Relaxed structures from a DFT study of CH3CH(CH3)N adsorbed on Ni/Si-terminated NiSi(010) (axes b < a < c)

They can include metastable forms and reference structures, such as a clean host or a free molecule. Learned potentials proposed many of the starting structures, and made any amorphous part.

A slab (C3H7NNi40Si40), relaxed in rev-vdW-DF2 with the first 32 atoms held:
91
Lattice="11.2008 0 0 -5.6004 10.3126 0 0 0 25" pbc="T T F"
Ni 1.742 0.04 6
Ni 7.342 0.04 6
Si -0.473 0.931 6
Si 5.128 0.931 6
Ni 1.058 2.618 6
Ni 6.659 2.618 6
Si 3.273 3.509 6
Si 8.873 3.509 6
Ni 1.742 5.196 6
Ni 7.343 5.196 6
Si -0.473 6.087 6
Si 5.128 6.087 6
Ni 1.058 7.774 6
Ni 6.659 7.774 6
Si -2.328 8.666 6
Si 3.273 8.666 6
Si 2.328 1.647 7.682
Si 7.928 1.647 7.682
Ni -1.058 2.538 7.682
Ni 4.542 2.538 7.682
Si 0.473 4.225 7.682
Si 6.073 4.225 7.682
Ni -1.742 5.117 7.682
Ni 3.858 5.117 7.682
Si -3.273 6.803 7.682
Si 2.328 6.803 7.682
Ni -1.058 7.695 7.682
Ni 4.542 7.695 7.682
Si 0.473 9.382 7.682
Si 6.073 9.382 7.682
Ni -1.742 10.273 7.682
Ni 3.858 10.273 7.682
Ni 7.352 0.06 9.345
Ni 1.06 2.616 9.342
Si -0.425 6.044 9.312
Ni 1.076 7.786 9.328
Si -2.378 8.706 9.295
Ni 1.734 0.061 9.378
Si -0.477 0.938 9.352
Si 5.12 0.939 9.372
Ni 6.646 2.632 9.356
Si 3.269 3.518 9.36
Si 8.861 3.513 9.353
Ni 1.753 5.205 9.388
Ni 7.337 5.204 9.363
Si 5.116 6.099 9.374
Ni 6.648 7.79 9.392
Si 3.269 8.678 9.354
Ni -1.039 7.696 10.795
Si 7.933 1.651 11.037
Ni -1.077 2.525 11.027
Si 0.469 4.169 11.027
Si 6.039 4.217 11.032
Ni -1.696 5.117 11.028
Si -3.196 6.798 11.013
Si 0.478 9.395 11.001
Ni 3.866 10.286 11.045
Si 2.324 1.628 11.072
Ni 4.497 2.553 11.051
Ni 3.838 5.149 11.075
Si 2.295 6.844 11.078
Ni 4.499 7.712 11.059
Si 6.043 9.395 11.052
Ni -1.701 10.254 11.085
Ni 7.363 5.218 12.527
Ni 6.726 7.808 12.51
Ni 1.789 0.005 12.589
Ni 7.317 0.107 12.583
Ni 1.038 2.636 12.612
Ni 6.668 2.668 12.575
Ni 1.622 5.273 12.574
Si 5.263 6.093 12.64
Ni 0.989 7.882 12.621
Si -0.36 0.864 12.704
Si 5.203 0.953 12.67
Si 3.126 3.54 12.669
Si 8.807 3.482 12.669
Si -0.506 6.181 12.664
Si -2.268 8.539 12.667
Si 3.147 8.681 12.687
N -1.023 7.611 13.658
C -1.008 7.578 15.155
H -2.46 5.951 15.271
H 0.174 9.394 15.334
H -0.157 6.928 15.431
H -3.169 7.576 15.432
H -1.588 9.652 15.463
C -2.296 6.955 15.692
C -0.762 8.969 15.725
H -2.25 6.869 16.788
H -0.696 8.925 16.822

A slab (C3H7NNi40Si40), relaxed in rev-vdW-DF2 with the first 32 atoms held:
91
Lattice="11.2008 0 0 -5.6004 10.3126 0 0 0 25" pbc="T T F"
Ni 1.742 0.04 6
Ni 7.342 0.04 6
Si -0.473 0.931 6
Si 5.128 0.931 6
Ni 1.058 2.618 6
Ni 6.659 2.618 6
Si 3.273 3.509 6
Si 8.873 3.509 6
Ni 1.742 5.196 6
Ni 7.343 5.196 6
Si -0.473 6.087 6
Si 5.128 6.087 6
Ni 1.058 7.774 6
Ni 6.659 7.774 6
Si -2.328 8.666 6
Si 3.273 8.666 6
Si 2.328 1.647 7.682
Si 7.928 1.647 7.682
Ni -1.058 2.538 7.682
Ni 4.542 2.538 7.682
Si 0.473 4.225 7.682
Si 6.073 4.225 7.682
Ni -1.742 5.117 7.682
Ni 3.858 5.117 7.682
Si -3.273 6.803 7.682
Si 2.328 6.803 7.682
Ni -1.058 7.695 7.682
Ni 4.542 7.695 7.682
Si 0.473 9.382 7.682
Si 6.073 9.382 7.682
Ni -1.742 10.273 7.682
Ni 3.858 10.273 7.682
Si 5.174 0.885 9.316
Ni 6.676 2.628 9.328
Si 3.221 3.549 9.294
Ni 7.353 5.218 9.343
Ni 1.06 7.773 9.343
Ni 1.737 0.046 9.364
Ni 7.354 0.047 9.389
Si -0.484 0.941 9.373
Ni 1.048 2.633 9.391
Si 8.868 3.523 9.353
Ni 1.734 5.218 9.376
Si -0.478 6.096 9.352
Si 5.122 6.099 9.369
Ni 6.647 7.789 9.355
Si -2.338 8.671 9.356
Si 3.272 8.673 9.363
Ni 4.561 2.538 10.791
Si 2.404 1.64 11.012
Si 6.077 4.245 10.997
Ni -1.735 5.133 11.043
Si -3.274 6.805 11.04
Ni -1.081 7.681 11.032
Si 0.465 9.325 11.028
Si 6.039 9.367 11.035
Ni -1.695 10.273 11.04
Si 7.899 1.688 11.076
Ni -1.098 2.558 11.054
Si 0.443 4.242 11.051
Ni 3.899 5.102 11.077
Si 2.323 6.785 11.07
Ni 4.496 7.703 11.058
Ni 3.839 10.303 11.075
Ni 1.76 0.062 12.528
Ni 1.124 2.654 12.505
Ni 7.221 0.118 12.568
Si -0.338 0.939 12.636
Ni 6.594 2.732 12.612
Si 3.331 3.389 12.647
Ni 1.791 5.165 12.591
Ni 7.312 5.262 12.589
Ni 1.038 7.793 12.612
Ni 6.66 7.817 12.582
Si 5.093 1.036 12.681
Si 8.754 3.53 12.679
Si -0.362 6.021 12.706
Si 5.193 6.095 12.696
Si -2.403 8.634 12.672
Si 3.125 8.696 12.67
N 4.573 2.483 13.656
C 4.555 2.586 15.149
H 2.388 2.33 15.284
H 6.722 2.514 15.345
H 4.512 3.669 15.375
H 3.322 0.829 15.493
H 5.916 0.938 15.568
C 3.308 1.908 15.717
C 5.83 2.02 15.761
H 3.266 2.036 16.808
H 5.821 2.172 16.85

A slab (C3H7NNi40Si40), relaxed in rev-vdW-DF2 with the first 32 atoms held:
91
Lattice="11.2008 0 0 -5.6004 10.3126 0 0 0 25" pbc="T T F"
Ni 1.742 0.04 6
Ni 7.342 0.04 6
Si -0.473 0.931 6
Si 5.128 0.931 6
Ni 1.058 2.618 6
Ni 6.659 2.618 6
Si 3.273 3.509 6
Si 8.873 3.509 6
Ni 1.742 5.196 6
Ni 7.343 5.196 6
Si -0.473 6.087 6
Si 5.128 6.087 6
Ni 1.058 7.774 6
Ni 6.659 7.774 6
Si -2.328 8.666 6
Si 3.273 8.666 6
Si 2.328 1.647 7.682
Si 7.928 1.647 7.682
Ni -1.058 2.538 7.682
Ni 4.542 2.538 7.682
Si 0.473 4.225 7.682
Si 6.073 4.225 7.682
Ni -1.742 5.117 7.682
Ni 3.858 5.117 7.682
Si -3.273 6.803 7.682
Si 2.328 6.803 7.682
Ni -1.058 7.695 7.682
Ni 4.542 7.695 7.682
Si 0.473 9.382 7.682
Si 6.073 9.382 7.682
Ni -1.742 10.273 7.682
Ni 3.858 10.273 7.682
Ni 7.351 0.059 9.347
Ni 1.061 2.617 9.345
Si -0.425 6.044 9.312
Ni 1.076 7.786 9.326
Si -2.379 8.707 9.293
Ni 1.735 0.062 9.375
Si -0.476 0.939 9.351
Si 5.121 0.937 9.373
Ni 6.646 2.631 9.356
Si 3.27 3.519 9.361
Si 8.861 3.513 9.354
Ni 1.752 5.206 9.393
Ni 7.337 5.203 9.361
Si 5.117 6.098 9.371
Ni 6.648 7.79 9.388
Si 3.269 8.679 9.352
Ni -1.04 7.696 10.793
Si 7.934 1.65 11.036
Ni -1.079 2.524 11.03
Si 0.46 4.171 11.028
Si 6.042 4.218 11.033
Ni -1.7 5.118 11.027
Si -3.203 6.797 11.011
Si 0.483 9.387 11.007
Si 6.046 9.396 11.049
Ni 3.868 10.287 11.039
Si 2.327 1.623 11.071
Ni 4.499 2.551 11.052
Ni 3.842 5.151 11.074
Si 2.301 6.852 11.078
Ni 4.505 7.713 11.053
Ni -1.698 10.251 11.088
Ni 7.361 5.222 12.533
Ni 6.724 7.809 12.515
Ni 1.788 0.003 12.589
Ni 7.325 0.105 12.584
Ni 1.036 2.632 12.604
Ni 6.669 2.668 12.575
Ni 1.622 5.279 12.557
Si 5.263 6.096 12.641
Si -0.504 6.213 12.648
Ni 1.015 7.89 12.638
Si -0.363 0.859 12.706
Si 5.212 0.949 12.668
Si 3.119 3.543 12.658
Si 8.804 3.487 12.669
Si -2.27 8.534 12.658
Si 3.172 8.688 12.694
N -1.048 7.608 13.674
C -1.161 7.581 15.164
H -1.819 9.658 15.307
H -0.217 5.622 15.401
H -2.169 7.181 15.396
H 0.899 7.008 15.534
H -0.06 9.419 15.497
C -1.049 8.992 15.729
C -0.118 6.655 15.774
H -1.179 8.977 16.821
H -0.23 6.632 16.867

A slab (C3H7NNi40Si40), relaxed in rev-vdW-DF2 with the first 32 atoms held:
91
Lattice="11.2008 0 0 -5.6004 10.3126 0 0 0 25" pbc="T T F"
Ni 1.742 0.04 6
Ni 7.342 0.04 6
Si -0.473 0.931 6
Si 5.128 0.931 6
Ni 1.058 2.618 6
Ni 6.659 2.618 6
Si 3.273 3.509 6
Si 8.873 3.509 6
Ni 1.742 5.196 6
Ni 7.343 5.196 6
Si -0.473 6.087 6
Si 5.128 6.087 6
Ni 1.058 7.774 6
Ni 6.659 7.774 6
Si -2.328 8.666 6
Si 3.273 8.666 6
Si 2.328 1.647 7.682
Si 7.928 1.647 7.682
Ni -1.058 2.538 7.682
Ni 4.542 2.538 7.682
Si 0.473 4.225 7.682
Si 6.073 4.225 7.682
Ni -1.742 5.117 7.682
Ni 3.858 5.117 7.682
Si -3.273 6.803 7.682
Si 2.328 6.803 7.682
Ni -1.058 7.695 7.682
Ni 4.542 7.695 7.682
Si 0.473 9.382 7.682
Si 6.073 9.382 7.682
Ni -1.742 10.273 7.682
Ni 3.858 10.273 7.682
Si 5.175 0.885 9.315
Ni 6.676 2.628 9.328
Si 3.222 3.549 9.294
Ni 7.353 5.218 9.343
Ni 1.06 7.773 9.343
Ni 1.737 0.046 9.364
Ni 7.354 0.047 9.389
Si -0.484 0.941 9.373
Ni 1.048 2.633 9.391
Si 8.868 3.523 9.353
Ni 1.734 5.218 9.376
Si -0.478 6.096 9.352
Si 5.122 6.098 9.369
Ni 6.647 7.789 9.355
Si -2.338 8.671 9.356
Si 3.272 8.672 9.363
Ni 4.561 2.538 10.791
Si 2.404 1.64 11.012
Si 6.077 4.245 10.997
Ni -1.735 5.133 11.043
Si -3.274 6.805 11.04
Ni -1.081 7.681 11.032
Si 0.465 9.325 11.027
Si 6.039 9.367 11.035
Ni -1.695 10.273 11.04
Si 7.899 1.688 11.075
Ni -1.098 2.558 11.053
Si 0.444 4.242 11.051
Ni 3.9 5.101 11.077
Si 2.323 6.785 11.07
Ni 4.496 7.702 11.058
Ni 3.84 10.303 11.075
Ni 1.76 0.061 12.528
Ni 1.125 2.654 12.505
Ni 7.222 0.117 12.567
Si -0.338 0.939 12.636
Ni 6.595 2.732 12.612
Si 3.332 3.388 12.648
Ni 1.791 5.164 12.591
Ni 7.312 5.261 12.589
Ni 1.038 7.793 12.612
Ni 6.66 7.817 12.582
Si 5.094 1.036 12.678
Si 8.754 3.53 12.679
Si -0.361 6.02 12.706
Si 5.193 6.094 12.696
Si -2.403 8.633 12.672
Si 3.125 8.696 12.67
N 4.575 2.481 13.656
C 4.557 2.58 15.149
H 2.389 2.333 15.283
H 6.725 2.496 15.344
H 4.519 3.662 15.378
H 3.318 0.826 15.486
H 5.91 0.924 15.564
C 3.308 1.905 15.714
C 5.83 2.006 15.759
H 3.267 2.028 16.806
H 5.823 2.156 16.848

A slab (C3H7NNi40Si40), relaxed in rev-vdW-DF2 with the first 32 atoms held:
91
Lattice="11.2008 0 0 -5.6004 10.3126 0 0 0 25" pbc="T T F"
Ni 1.742 0.04 6
Ni 7.342 0.04 6
Si -0.473 0.931 6
Si 5.128 0.931 6
Ni 1.058 2.618 6
Ni 6.659 2.618 6
Si 3.273 3.509 6
Si 8.873 3.509 6
Ni 1.742 5.196 6
Ni 7.343 5.196 6
Si -0.473 6.087 6
Si 5.128 6.087 6
Ni 1.058 7.774 6
Ni 6.659 7.774 6
Si -2.328 8.666 6
Si 3.273 8.666 6
Si 2.328 1.647 7.682
Si 7.928 1.647 7.682
Ni -1.058 2.538 7.682
Ni 4.542 2.538 7.682
Si 0.473 4.225 7.682
Si 6.073 4.225 7.682
Ni -1.742 5.117 7.682
Ni 3.858 5.117 7.682
Si -3.273 6.803 7.682
Si 2.328 6.803 7.682
Ni -1.058 7.695 7.682
Ni 4.542 7.695 7.682
Si 0.473 9.382 7.682
Si 6.073 9.382 7.682
Ni -1.742 10.273 7.682
Ni 3.858 10.273 7.682
Ni 7.351 0.059 9.348
Ni 1.06 2.617 9.345
Si -0.425 6.044 9.312
Ni 1.076 7.786 9.326
Si -2.379 8.706 9.293
Ni 1.735 0.062 9.376
Si -0.477 0.939 9.352
Si 5.121 0.937 9.373
Ni 6.646 2.631 9.356
Si 3.27 3.519 9.361
Si 8.861 3.512 9.354
Ni 1.752 5.206 9.393
Ni 7.337 5.203 9.361
Si 5.117 6.098 9.371
Ni 6.647 7.79 9.388
Si 3.269 8.678 9.353
Ni -1.04 7.696 10.793
Si 7.932 1.65 11.038
Ni -1.08 2.524 11.031
Si 0.46 4.171 11.028
Si 6.04 4.218 11.033
Ni -1.701 5.117 11.027
Si -3.203 6.797 11.011
Si 0.481 9.387 11.007
Si 6.044 9.396 11.049
Ni 3.867 10.287 11.041
Si 2.326 1.624 11.071
Ni 4.498 2.552 11.051
Ni 3.841 5.151 11.074
Si 2.299 6.852 11.079
Ni 4.503 7.713 11.054
Ni -1.699 10.252 11.086
Ni 7.36 5.222 12.532
Ni 6.723 7.809 12.513
Ni 1.788 0.004 12.588
Ni 7.322 0.105 12.585
Ni 1.036 2.633 12.605
Ni 6.667 2.668 12.575
Ni 1.621 5.278 12.559
Si 5.261 6.095 12.641
Si -0.508 6.21 12.649
Ni 1.01 7.888 12.639
Si -0.362 0.86 12.705
Si 5.208 0.95 12.669
Si 3.119 3.543 12.66
Si 8.802 3.487 12.67
Si -2.272 8.535 12.656
Si 3.167 8.687 12.694
N -1.057 7.604 13.675
C -1.185 7.575 15.163
H -1.722 9.685 15.31
H -0.368 5.561 15.394
H -2.218 7.235 15.381
H 0.017 9.345 15.517
H 0.832 6.872 15.557
C -0.997 8.974 15.737
C -0.208 6.582 15.779
H -1.139 8.962 16.828
H -0.338 6.556 16.87
